Relaxed structures: C2/m Ga2O3(100) on C2/c Li3TaO4(001)

2 cells of Ga2O3(100) on 1 of Li3TaO4(001), with [001] along [1-10]; the film is strained by +2.8% and −1.8% in the plane and −0.5% along its normal. The learned potential PET-MAD placed the film on the substrate, for up to three pairs of terminations. DFT then relaxed up to 6 Å on each side of the interface, with the rest of the substrate held and the rest of the film rigid, and the same atoms of each slab alone.

The strained slab of C2/m Ga2O3(100) alone (32 Ga and 48 O atoms), relaxed in r2SCAN+rVV10:
80
Lattice="5.9714 0 0 -0.0198 5.9714 0 0 0 35.84" pbc="T T F"
O 0.962 2.232 7.078
O 3.525 2.233 7.057
O 0.952 5.218 7.078
O 3.515 5.218 7.057
Ga 2.251 0.74 7.329
Ga 2.242 3.725 7.33
Ga 5.224 2.232 7.882
Ga 5.214 5.218 7.881
O 5.217 0.739 8.965
O 5.207 3.725 8.965
O 2.279 0.741 9.216
O 2.27 3.726 9.216
Ga 2.236 2.233 10.256
Ga 2.226 5.219 10.256
Ga 5.326 0.738 10.91
Ga 5.316 3.724 10.91
O 0.579 2.234 11.041
O 0.569 5.219 11.041
O 3.901 2.232 11.108
O 3.891 5.217 11.108
O 5.138 0.738 12.914
O 5.128 3.724 12.914
O 2.434 0.738 13.004
O 2.424 3.724 13.004
Ga 3.673 2.233 13.084
Ga 3.663 5.219 13.084
Ga 0.792 0.736 13.857
Ga 0.782 3.722 13.857
O 0.739 2.229 14.92
O 0.729 5.215 14.92
O 3.815 2.234 15.006
O 3.805 5.22 15.006
Ga 3.775 0.741 16.07
Ga 3.765 3.727 16.07
Ga 0.883 2.23 16.842
Ga 0.873 5.215 16.842
O 2.132 0.739 16.922
O 2.122 3.725 16.922
O 5.401 0.739 17.011
O 5.391 3.724 17.011
O 0.66 2.231 18.826
O 0.65 5.217 18.826
O 3.927 2.231 18.915
O 3.918 5.217 18.915
Ga 5.177 0.741 18.995
Ga 5.167 3.726 18.995
Ga 2.285 2.229 19.767
Ga 2.276 5.215 19.767
O 2.243 0.736 20.831
O 2.233 3.722 20.831
O 5.319 0.741 20.917
O 5.309 3.727 20.917
Ga 5.268 2.234 21.981
Ga 5.258 5.22 21.981
Ga 2.387 0.737 22.753
O 3.626 2.232 22.834
Ga 2.377 3.723 22.753
O 3.616 5.218 22.834
O 0.923 2.231 22.922
O 0.913 5.217 22.922
O 2.166 0.734 24.729
O 2.156 3.72 24.729
O 5.484 0.734 24.798
O 5.474 3.719 24.798
Ga 0.736 2.229 24.938
Ga 0.727 5.215 24.938
Ga 3.828 0.735 25.587
Ga 3.818 3.721 25.587
O 3.781 2.228 26.626
O 3.771 5.214 26.626
O 0.85 2.232 26.884
O 0.84 5.217 26.884
Ga 0.843 0.739 27.967
Ga 0.833 3.724 27.967
Ga 3.813 2.229 28.515
Ga 3.804 5.215 28.515
O 2.541 0.738 28.8
O 5.104 0.737 28.774
O 2.531 3.724 28.8
O 5.094 3.723 28.774

The interface (32 Ga, 30 Li, 88 O and 10 Ta atoms), relaxed in r2SCAN+rVV10:
160
Lattice="5.9714 0 0 -0.0198 5.9714 0 0 0 56" pbc="T T F"
O 5.022 3.635 6.711
O 2.512 0.967 6.755
Li 0.892 2.075 6.916
Li 0.328 5.115 6.992
Li 3.65 5.215 6.962
O 5.27 0.812 7.12
Ta 3.943 2.138 7.185
O 2.321 3.66 7.198
Li 2.145 0.743 9.037
Li 5.519 0.715 9.136
O 3.717 2.321 9.066
Ta 2.016 3.764 9.095
O 0.756 5.145 9.054
O 0.841 2.291 9.19
O 3.627 5.139 9.227
Li 5.196 3.753 9.28
O 5.167 0.674 11.133
Li 3.7 2.259 11.133
O 2.339 3.819 11.092
O 2.316 0.697 11.248
Li 0.757 1.998 11.179
Ta 3.711 5.429 11.189
O 5.144 3.833 11.288
Li 0.726 5.319 11.298
O 0.669 2.297 13.195
Ta 5.217 3.532 13.242
Li 2.236 3.648 13.162
O 3.798 5.127 13.152
Li 5.233 0.734 13.346
Li 2.231 1.005 13.25
O 3.792 2.3 13.299
O 0.639 5.145 13.341
O 5.298 3.829 15.208
Li 3.733 5.22 15.204
O 2.183 0.684 15.251
Li 3.472 2.25 15.299
Ta 0.935 5.227 15.307
O 5.327 0.669 15.397
Li 0.829 2.236 15.387
O 2.175 3.807 15.354
O 3.781 2.169 17.311
Li 5.127 3.74 17.278
O 0.63 5.307 17.268
Ta 5.021 0.749 17.358
Li 2.484 3.726 17.366
O 3.774 5.292 17.414
Li 2.223 0.756 17.461
O 0.658 2.147 17.457
O 5.318 0.831 19.324
Li 0.723 5.242 19.319
Ta 0.74 2.444 19.423
O 2.164 3.676 19.366
Li 3.725 4.971 19.415
O 2.158 0.849 19.512
Li 3.72 2.328 19.503
O 5.287 3.679 19.47
Li 5.219 0.666 21.384
O 0.82 2.141 21.379
O 3.635 5.284 21.414
Ta 2.234 0.542 21.474
Li 5.184 3.978 21.478
O 0.789 5.29 21.531
O 3.641 2.154 21.584
Li 2.238 3.716 21.554
O 2.321 0.847 23.436
Li 0.749 2.212 23.477
O 5.123 3.67 23.474
Li 0.412 5.261 23.501
O 5.157 0.819 23.585
Ta 3.923 2.225 23.55
O 2.33 3.655 23.597
Li 3.788 5.235 23.661
O 3.624 2.31 25.544
Ta 1.973 3.811 25.498
O 0.722 5.18 25.487
Li 2.164 0.754 25.573
Li 5.505 0.775 25.62
O 0.799 2.345 25.569
Li 5.148 3.83 25.627
O 3.55 5.091 25.713
O 2.412 0.762 27.573
O 5.084 0.756 27.551
O 2.281 3.688 27.563
O 4.982 3.711 27.612
Ga 3.742 5.263 27.645
Ga 3.744 2.198 27.687
Ga 0.767 0.742 28.426
Ga 0.634 3.705 28.507
O 0.735 2.208 29.521
O 0.727 5.226 29.495
O 3.663 2.229 29.62
O 3.651 5.215 29.594
Ga 3.696 0.73 30.666
Ga 3.682 3.728 30.663
Ga 0.597 2.223 31.432
Ga 0.595 5.219 31.423
O 5.33 0.729 31.531
O 5.33 3.723 31.506
O 2.054 0.732 31.591
O 2.044 3.725 31.588
O 0.815 2.23 33.4
O 0.805 5.216 33.4
O 3.519 2.23 33.489
O 3.509 5.216 33.489
Ga 2.279 0.735 33.569
Ga 2.269 3.72 33.569
Ga 5.161 2.232 34.342
Ga 5.151 5.218 34.342
O 5.213 0.739 35.405
O 5.204 3.725 35.405
O 2.137 0.734 35.492
O 2.128 3.72 35.492
Ga 2.178 2.227 36.556
Ga 2.168 5.213 36.556
Ga 5.069 0.739 37.327
Ga 5.06 3.724 37.327
O 3.821 2.229 37.408
O 3.811 5.215 37.408
O 0.552 2.23 37.496
O 0.542 5.215 37.496
O 5.292 0.737 39.311
O 5.282 3.723 39.311
O 2.025 0.737 39.401
O 2.015 3.723 39.401
Ga 0.775 2.228 39.48
Ga 0.766 5.213 39.48
Ga 3.667 0.739 40.253
Ga 3.657 3.725 40.253
O 3.71 2.232 41.316
O 3.7 5.218 41.316
O 0.634 2.227 41.402
O 0.624 5.213 41.402
Ga 0.684 0.734 42.466
Ga 0.674 3.72 42.466
Ga 3.566 2.232 43.238
Ga 3.556 5.217 43.238
O 2.327 0.736 43.319
O 2.317 3.722 43.319
O 5.029 0.737 43.407
O 5.019 3.723 43.407
O 3.786 2.234 45.214
O 3.777 5.219 45.214
O 0.468 2.235 45.283
O 0.458 5.22 45.283
Ga 5.216 0.739 45.423
Ga 5.206 3.725 45.423
Ga 2.124 2.233 46.072
Ga 2.114 5.219 46.072
O 2.171 0.74 47.111
O 2.161 3.726 47.111
O 5.102 0.737 47.369
O 5.092 3.722 47.369
Ga 5.109 2.23 48.453
Ga 5.099 5.215 48.453
Ga 2.139 0.739 49
Ga 2.129 3.724 49
O 0.848 2.231 49.259
O 3.411 2.23 49.285
O 0.838 5.217 49.259
O 3.401 5.216 49.285
